Relaxed surfaces of InGaSn4Na2 (P21)

Miller indices refer to the conventional cell with roughly a = 6.4 Å, b = 11.2 Å, c = 6.2 Å, beta = 90.3°. A slab's termination, or an adsorbate's site, needn't be the most stable one. Unless it was free, the lattice is the bulk crystal's, which may come from another functional.

A (110) slab (4 Ga, 4 In, 8 Na and 16 Sn atoms), relaxed in r2SCAN+rVV10 with the first 12 atoms held:
32
Lattice="6.2205 0 0 -0.0174 12.8903 0 0 0 24.9142" pbc="T T F"
Ga 3.172 1.456 11.047
Sn 1.154 3.288 11.158
Sn 1.028 9.893 11.192
Ga 2.996 8.035 11.281
Na 5.178 5.742 11.363
Na 4.127 11.179 11.922
Na 0.99 0.238 12.993
Sn 4.011 1.402 13.647
Na 2.024 5.695 13.587
In 6.041 3.357 13.698
Sn 4.153 8.073 13.753
In 0.11 9.913 13.892
Na 0.964 9.853 7.582
Sn 3.927 4.651 7.758
Sn 3.907 10.859 7.756
Na 1.895 2.312 8.113
In 5.999 6.457 8.486
In 5.703 12.882 8.593
Sn 5.076 2.609 9.501
Sn 4.99 8.901 9.619
Sn 2.091 12.184 9.706
Sn 2.19 5.747 9.906
Sn 5.11 5.688 15.138
Sn 5.05 12.122 15.252
Sn 1.956 2.396 15.466
Sn 2.074 8.788 15.635
Ga 2.636 11.349 16.236
Ga 2.762 4.834 16.306
Na 4.966 2.511 16.775
Na 5.089 9.055 16.88
Sn 0.893 0.248 17.169
Sn 0.901 6.572 17.151

A (001) slab (4 Ga, 4 In, 8 Na and 16 Sn atoms), relaxed in r2SCAN+rVV10:
32
Lattice="6.4467 0 0 0 11.1625 0 0 0 26.9625" pbc="T T F"
Na 2.069 4.632 7.817
Sn 5.85 6.699 8.107
In 2.967 7.661 8.146
Sn 3.224 1.887 8.816
Na 6.297 0.553 9.019
Sn 5.574 3.939 9.286
Sn 3.066 10.226 9.449
Ga 5.138 8.402 10.224
Ga 1.359 2.953 10.586
Na 0.725 6.121 11.238
Sn 0.857 9.691 11.316
Sn 3.643 4.279 11.364
Sn 4.076 6.982 12.304
Sn 0.501 1.199 12.444
Na 4.078 10.506 12.502
In 4.612 2.575 13.403
In 1.801 8.157 13.56
Na 2.335 4.925 14.46
Sn 5.913 6.78 14.519
Sn 2.338 1.4 14.658
Sn 5.556 4.11 15.647
Sn 2.77 9.86 15.598
Na 5.688 0.54 15.724
Ga 5.054 8.534 16.377
Ga 1.275 2.821 16.739
Sn 3.347 4.645 17.513
Sn 0.839 9.521 17.677
Na 0.116 6.134 17.944
Sn 3.189 7.468 18.146
In 3.446 2.08 18.817
Sn 0.563 1.118 18.856
Na 4.344 10.213 19.145

A (001) slab (4 Ga, 4 In, 8 Na and 16 Sn atoms), relaxed in r2SCAN+rVV10:
32
Lattice="6.4467 0 0 0 11.1625 0 0 0 26.9625" pbc="T T F"
Na 1.999 4.568 7.795
Sn 5.826 6.709 8.1
In 2.882 7.574 8.2
Sn 3.222 1.869 8.851
Na 6.288 0.541 9.014
Sn 5.538 3.947 9.298
Sn 3.046 10.191 9.413
Ga 5.129 8.411 10.22
Ga 1.34 2.951 10.592
Na 0.708 6.132 11.243
Sn 0.839 9.712 11.32
Sn 3.603 4.31 11.371
Sn 4.073 7.008 12.309
Sn 0.479 1.21 12.454
Na 4.047 10.563 12.455
In 4.609 2.611 13.403
In 1.804 8.192 13.559
Na 2.366 4.982 14.507
Sn 5.934 6.792 14.508
Sn 2.34 1.426 14.653
Sn 5.574 4.131 15.642
Sn 2.81 9.891 15.591
Na 5.705 0.551 15.719
Ga 5.073 8.532 16.37
Ga 1.285 2.83 16.743
Sn 3.367 4.61 17.55
Sn 0.875 9.528 17.665
Na 0.126 6.122 17.948
Sn 3.191 7.45 18.112
In 3.531 1.992 18.762
Sn 0.587 1.128 18.862
Na 4.414 10.149 19.168

A (110) slab (8 Ga, 8 In, 16 Na and 32 Sn atoms), relaxed in r2SCAN+rVV10 with the first 22 atoms held:
64
Lattice="12.441 0 0 -0.0174 12.8903 0 0 0 25.9851" pbc="T T F"
Sn 5.123 5.685 11.112
Sn 11.343 5.685 11.112
Sn 4.997 12.079 11.268
Sn 11.218 12.079 11.268
Sn 1.998 2.557 11.409
Sn 8.218 2.557 11.409
Sn 2.14 8.981 11.657
Sn 8.36 8.981 11.657
Ga 3.155 4.68 12.677
Ga 9.375 4.68 12.677
Sn 1.028 0.227 12.821
Sn 7.249 0.227 12.821
Sn 1.136 6.512 12.788
Sn 7.357 6.512 12.788
Ga 2.979 11.26 12.91
Ga 9.199 11.26 12.91
Na 5.161 8.966 12.993
Na 11.381 8.966 12.993
Na 4.127 1.512 13.551
Na 10.347 1.512 13.551
Na 0.973 3.462 14.622
Na 7.193 3.462 14.622
Na 9.452 10.812 8.85
Na 3.134 10.749 8.887
Na 0.707 0.323 8.997
Na 0.9 7.22 8.989
Na 6.951 0.34 9.056
Na 3.046 4.473 9.086
Sn 3.775 1.145 9.459
Sn 9.988 1.149 9.485
Sn 3.961 7.785 9.584
Sn 10.281 7.948 9.614
Na 8.172 5.624 9.733
In 0.054 9.988 9.819
In 6.157 9.73 9.945
In 5.738 3.108 10.147
In 11.94 3.164 10.054
Na 7.886 9.251 15.084
Na 1.575 9.436 15.128
Sn 4.013 4.596 15.236
Sn 10.28 4.602 15.237
In 12.366 6.543 15.395
In 6.064 6.553 15.364
Sn 10.421 11.161 15.352
Sn 4.21 11.257 15.396
In 0.168 0.198 15.547
In 6.437 0.276 15.615
Sn 5.038 8.833 16.738
Sn 4.71 2.306 16.801
Sn 11.289 2.408 16.843
Sn 11.254 8.771 16.76
Sn 8.245 5.636 16.988
Sn 1.993 5.49 17.088
Sn 8.294 11.755 17.257
Sn 2.122 11.906 17.277
Ga 8.979 1.367 17.711
Ga 2.673 7.963 17.764
Ga 8.879 8.079 17.877
Ga 2.343 1.565 17.957
Sn 7.123 3.23 17.994
Na 11.346 12.194 18.546
Sn 0.864 9.691 18.721
Sn 0.716 3.54 18.824
Sn 6.944 9.715 18.82

A (110) slab (8 Ga, 8 In, 16 Na and 32 Sn atoms), relaxed in r2SCAN+rVV10 with the first 22 atoms held:
64
Lattice="12.441 0 0 -0.0174 12.8903 0 0 0 25.9851" pbc="T T F"
Sn 5.123 5.685 11.112
Sn 11.343 5.685 11.112
Sn 4.997 12.079 11.268
Sn 11.218 12.079 11.268
Sn 1.998 2.557 11.409
Sn 8.218 2.557 11.409
Sn 2.14 8.981 11.657
Sn 8.36 8.981 11.657
Ga 3.155 4.68 12.677
Ga 9.375 4.68 12.677
Sn 1.028 0.227 12.821
Sn 7.249 0.227 12.821
Sn 1.136 6.512 12.788
Sn 7.357 6.512 12.788
Ga 2.979 11.26 12.91
Ga 9.199 11.26 12.91
Na 5.161 8.966 12.993
Na 11.381 8.966 12.993
Na 4.127 1.512 13.551
Na 10.347 1.512 13.551
Na 0.973 3.462 14.622
Na 7.193 3.462 14.622
Na 3.155 10.757 8.874
Na 9.411 10.804 8.851
Na 0.706 0.33 8.994
Na 6.945 0.315 9.036
Na 0.914 7.207 9.019
Na 3.055 4.477 9.074
Sn 3.772 1.149 9.461
Sn 9.984 1.154 9.482
Sn 3.983 7.803 9.589
Sn 10.28 7.948 9.628
Na 8.16 5.631 9.729
In 0.055 9.988 9.824
In 6.199 9.776 9.88
In 5.744 3.109 10.137
In 11.943 3.164 10.055
Na 7.894 9.242 15.089
Na 1.569 9.434 15.129
Sn 4.017 4.59 15.232
Sn 10.283 4.6 15.238
In 6.07 6.546 15.365
In 12.365 6.547 15.395
Sn 4.206 11.246 15.394
Sn 10.424 11.159 15.352
In 0.176 0.194 15.55
In 6.434 0.261 15.615
Sn 5.029 8.823 16.734
Sn 4.723 2.3 16.793
Sn 11.284 2.399 16.846
Sn 11.241 8.769 16.766
Sn 8.241 5.609 16.995
Sn 1.993 5.481 17.081
Sn 8.295 11.747 17.258
Sn 2.125 11.895 17.286
Ga 8.961 1.365 17.705
Ga 2.668 7.955 17.761
Ga 2.36 1.559 17.941
Ga 8.867 8.049 17.878
Sn 7.113 3.224 18.048
Na 11.345 12.196 18.547
Sn 0.857 9.68 18.721
Sn 0.723 3.521 18.812
Sn 6.941 9.7 18.81

A (120) slab (6 Ga, 6 In, 12 Na and 24 Sn atoms), relaxed in r2SCAN+rVV10 with the first 18 atoms held:
48
Lattice="6.2205 0 0 -0.0348 17.054 0 0 0 27.56" pbc="T T F"
In 0.127 0.838 11.63
Ga 3.155 8.969 11.711
Sn 4.136 16.107 12.101
Sn 5.014 3.32 12.177
Na 2.007 13.807 12.723
Sn 1.028 4.809 13.305
Sn 2.157 0.52 13.558
Na 4.127 6.263 13.574
In 6.024 11.634 13.593
Na 0.973 8.456 13.947
Ga 2.996 3.083 13.997
Sn 5.105 14.281 14.123
Sn 3.994 9.77 14.185
Na 5.178 0.943 14.826
Sn 1.98 11.423 15.427
Sn 1.119 15.611 15.436
In 0.11 5.712 15.849
Ga 3.137 13.843 15.93
Sn 3.952 10.922 7.528
In 6.008 12.819 7.862
Sn 5.279 15.495 8.6
Na 1.896 8.854 8.658
Sn 1.166 0.284 8.961
Na 4.099 1.416 9.201
Sn 2.269 12.685 9.21
Na 0.968 3.541 9.694
Sn 3.942 4.614 9.79
Ga 2.837 15.335 9.777
In 5.733 6.792 9.854
Sn 5.097 9.569 9.876
Na 4.908 12.967 10.95
Sn 2.099 6.475 11.14
Sn 1.184 10.823 11.191
Sn 4.199 3.862 16.324
Sn 5.094 8.258 16.424
Na 1.741 1.875 16.675
Ga 2.663 7.886 17.623
Sn 0.925 9.939 17.739
Sn 2.128 5.256 17.825
Na 4.119 11.076 17.889
In 5.937 16.405 17.863
Sn 5.231 2.09 18.382
Na 0.983 13.234 18.355
Sn 4.135 14.245 18.462
Na 5.114 5.79 18.977
Sn 2.307 16.284 19.107
Ga 2.894 1.794 19.609
Sn 0.999 3.616 19.998

A (130) slab (8 Ga, 8 In, 16 Na and 32 Sn atoms), relaxed in r2SCAN+rVV10 with the first 28 atoms held:
64
Lattice="6.2205 0 0 -0.0522 22.3302 0 0 0 26.5536" pbc="T T F"
In 0.092 19.746 10.744
Sn 4.98 22.286 10.813
Sn 4.136 18.082 11.544
Sn 1.046 1.631 11.639
Na 4.144 3.11 11.628
Na 0.99 5.333 11.581
Sn 4.011 6.669 11.565
Sn 1.136 12.641 11.69
Sn 1.998 8.527 12.473
Ga 3.155 10.999 12.51
Ga 3.013 0.067 12.644
Na 2.007 15.94 12.589
Sn 2.122 19.797 12.698
In 6.024 13.971 13.855
Sn 5.105 16.67 13.875
Na 5.143 20.452 13.863
In 0.127 2.999 13.967
Sn 5.014 5.539 14.035
Sn 4.171 1.335 14.767
Na 0.973 10.917 14.803
Sn 3.994 12.253 14.788
Sn 1.028 7.215 14.862
Na 4.127 8.693 14.851
Sn 1.119 18.224 14.913
Sn 1.98 14.11 15.696
Ga 3.137 16.582 15.732
Na 1.989 21.524 15.812
Ga 2.996 5.65 15.867
In 5.984 14.031 7.887
In 5.887 2.782 8.024
Sn 5.349 5.549 8.069
Na 4.11 8.663 8.08
Sn 3.984 12.048 8.149
Sn 5.271 16.75 8.113
Sn 3.986 0.73 8.19
Sn 1.202 7.375 8.327
Sn 1.144 18.603 8.286
Na 4.072 19.795 8.262
Na 0.969 21.979 8.333
Na 1.091 10.827 8.437
Sn 2.219 2.836 9.207
Ga 2.986 5.487 9.266
Sn 2.203 14.095 9.364
Ga 2.895 16.797 9.406
In 6.057 8.458 10.684
Sn 5.075 11.131 10.687
Na 4.93 14.737 10.959
Sn 2.144 3.054 15.892
Sn 5.225 22.314 17.125
In 6.056 19.531 17.206
In 6.183 8.493 17.28
Sn 5.219 11.209 17.255
Sn 4.264 6.486 18.138
Na 4.184 14.278 18.148
Sn 4.17 17.547 18.095
Na 4.328 3.065 18.244
Sn 1.08 1.836 18.335
Sn 0.979 13.142 18.268
Na 1.027 16.505 18.261
Na 1.092 5.348 18.362
Ga 2.815 11.229 18.375
Sn 2.462 8.588 18.556
Sn 2.378 19.683 18.575
Ga 2.941 22.291 18.572

A (10-1) slab (6 Ga, 6 In, 12 Na and 24 Sn atoms), relaxed in r2SCAN+rVV10 with the first 20 atoms held:
48
Lattice="8.9464 0 0 0 11.1625 0 0 0 28.1587" pbc="T T F"
Na 6.408 10.504 11.737
In 7.604 2.575 11.784
Sn 0.287 6.824 11.892
Ga 3.276 2.895 11.968
Na 0.959 0.494 12.627
Sn 0.918 4.099 12.631
Na 3.354 6.075 13.241
Sn 3.395 9.681 13.238
Ga 1.037 8.476 13.901
Sn 4.026 1.242 13.977
Na 6.851 4.922 14.132
In 5.655 8.156 14.085
Sn 6.919 1.364 14.294
Sn 7.799 9.823 14.84
Sn 0.827 4.242 15.512
Sn 1.707 6.946 16.058
Na 1.775 10.504 16.219
In 2.971 2.575 16.266
Ga 7.589 2.895 16.45
Sn 4.6 6.824 16.375
Na 5.656 0.512 8.145
Sn 8.14 9.59 8.141
Sn 4.714 3.656 8.205
Na 7.447 6.341 8.318
Ga 7.431 3.363 8.825
Sn 4.076 6.514 8.957
Ga 5.839 8.645 9.42
Sn 8.747 0.985 9.532
Na 1.446 4.5 9.453
In 1.383 8.108 9.552
Sn 2.761 1.523 9.681
Sn 3.519 9.912 10.288
Sn 5.384 4.298 11.022
Sn 6.377 6.995 11.572
Na 5.202 0.369 16.984
Sn 5.287 4.132 17.054
Na 7.783 6.096 17.401
Sn 7.777 9.85 17.769
Ga 5.32 8.602 18.348
Sn 8.136 1.462 18.72
In 0.991 8.075 18.667
Na 2.228 4.853 18.811
Sn 2.192 1.435 18.905
Sn 3.098 9.889 19.224
Sn 5.242 5.917 19.589
In 5.069 2.805 19.811
Sn 7.443 7.703 20.255
Na 6.115 10.732 20.611

A (10-1) slab (6 Ga, 6 In, 12 Na and 24 Sn atoms), relaxed in r2SCAN+rVV10 with the first 20 atoms held:
48
Lattice="8.9464 0 0 0 11.1625 0 0 0 28.1587" pbc="T T F"
Na 6.408 10.504 11.737
In 7.604 2.575 11.784
Sn 0.287 6.824 11.892
Ga 3.276 2.895 11.968
Na 0.959 0.494 12.627
Sn 0.918 4.099 12.631
Na 3.354 6.075 13.241
Sn 3.395 9.681 13.238
Ga 1.037 8.476 13.901
Sn 4.026 1.242 13.977
Na 6.851 4.922 14.132
In 5.655 8.156 14.085
Sn 6.919 1.364 14.294
Sn 7.799 9.823 14.84
Sn 0.827 4.242 15.512
Sn 1.707 6.946 16.058
Na 1.775 10.504 16.219
In 2.971 2.575 16.266
Ga 7.589 2.895 16.45
Sn 4.6 6.824 16.375
Na 5.644 0.508 8.143
Sn 4.701 3.661 8.208
Sn 8.132 9.584 8.152
Na 7.425 6.34 8.294
Ga 7.42 3.362 8.816
Sn 4.056 6.528 8.965
Na 1.432 4.504 9.441
Ga 5.832 8.644 9.425
Sn 8.737 0.992 9.522
In 1.373 8.106 9.552
Sn 2.752 1.527 9.678
Sn 3.507 9.914 10.293
Sn 5.382 4.297 11.022
Sn 6.377 6.993 11.573
Na 5.198 0.369 16.981
Sn 5.282 4.132 17.022
Na 7.78 6.089 17.403
Sn 7.775 9.862 17.767
Ga 5.32 8.604 18.335
Sn 8.154 1.471 18.723
In 0.978 8.081 18.67
Na 2.221 4.846 18.813
Sn 2.244 1.429 18.921
Sn 3.106 9.873 19.247
Sn 5.213 5.901 19.574
In 5.161 2.803 19.769
Sn 7.427 7.691 20.249
Na 6.099 10.725 20.612
